Relaxed crystal structures

TaTeS (P21/m), relaxed in r2SCAN+rVV10:
{"group": "P2_1/m", "cell": {"a": 6.497, "b": 3.454, "c": 6.242, "beta": 90.78}, "sites": [["Ta", "2e", 0.1878, 0.25, 0.0138], ["Te", "2e", 0.5737, 0.25, 0.2515], ["S", "2e", 0.9127, 0.25, 0.7391]]}

Ta6W5Ru (Immm), relaxed in r2SCAN+rVV10:
{"group": "Immm", "cell": {"a": 4.536, "b": 6.409, "c": 13.595}, "sites": [["Ta", "4g", 0, 0.2509, 0], ["Ta", "8l", 0, 0.2495, 0.334], ["W", "2b", 0, 0.5, 0.5], ["W", "4i", 0, 0, 0.1662], ["W", "4j", 0.5, 0, 0.3333], ["Ru", "2c", 0.5, 0.5, 0]]}

Ta5Rh (C2/m), relaxed in r2SCAN+rVV10:
{"group": "C2/m", "cell": {"a": 10.238, "b": 3.291, "c": 6.416, "beta": 108.9}, "sites": [["Ta", "2a", 0, 0, 0], ["Ta", "4i", 0.3352, 0, 0.1693], ["Ta", "4i", 0.3347, 0, 0.6658], ["Rh", "2c", 0, 0, 0.5]]}

Ta3W2Mo4 (P-3m1), relaxed in r2SCAN+rVV10:
{"group": "P-3m1", "cell": {"a": 4.503, "c": 8.303}, "sites": [["Ta", "1a", 0, 0, 0], ["Ta", "2d", "1/3", "2/3", 0.4383], ["W", "2d", "1/3", "2/3", 0.7812], ["Mo", "2c", 0, 0, 0.3342], ["Mo", "2d", "1/3", "2/3", 0.1104]]}

Ta3W2Mo4 (I4/mmm), relaxed in r2SCAN+rVV10:
{"group": "I4/mmm", "cell": {"a": 3.186, "c": 28.777}, "sites": [["Ta", "2a", 0, 0, 0], ["Ta", "4e", 0, 0, 0.1117], ["Mo", "4e", 0, 0, 0.4436], ["Mo", "4e", 0, 0, 0.3308], ["W", "4e", 0, 0, 0.2221]]}

Ta6W5Os (Immm), relaxed in r2SCAN+rVV10:
{"group": "Immm", "cell": {"a": 4.537, "b": 6.412, "c": 13.604}, "sites": [["Ta", "4g", 0, 0.2508, 0], ["Ta", "8l", 0, 0.2496, 0.334], ["W", "2b", 0, 0.5, 0.5], ["W", "4i", 0, 0, 0.1664], ["W", "4j", 0.5, 0, 0.3335], ["Os", "2c", 0.5, 0.5, 0]]}

TaRhGa (P-62m), relaxed in r2SCAN+rVV10:
{"group": "P-62m", "cell": {"a": 7.378, "c": 2.876}, "sites": [["Ta", "3f", 0.3659, 0, 0], ["Rh", "1a", 0, 0, 0], ["Rh", "2d", "1/3", "2/3", 0.5], ["Ga", "3g", 0.7041, 0, 0.5]]}

TaRhGa (P63/mmc), relaxed in r2SCAN+rVV10:
{"group": "P6_3/mmc", "cell": {"a": 4.414, "c": 5.302}, "sites": [["Ta", "2a", 0, 0, 0], ["Rh", "2c", "1/3", "2/3", 0.25], ["Ga", "2d", "1/3", "2/3", 0.75]]}

TiRhGa (P63/mmc), relaxed in r2SCAN+rVV10:
{"group": "P6_3/mmc", "cell": {"a": 4.359, "c": 5.25}, "sites": [["Ti", "2a", 0, 0, 0], ["Rh", "2c", "1/3", "2/3", 0.25], ["Ga", "2d", "1/3", "2/3", 0.75]]}

HfRhGa (Pnma), relaxed in r2SCAN+rVV10:
{"group": "Pnma", "cell": {"a": 6.289, "b": 4.283, "c": 7.353}, "sites": [["Hf", "4c", 0.0146, 0.25, 0.6911], ["Ga", "4c", 0.16, 0.25, 0.0696], ["Rh", "4c", 0.7514, 0.25, 0.1004]]}
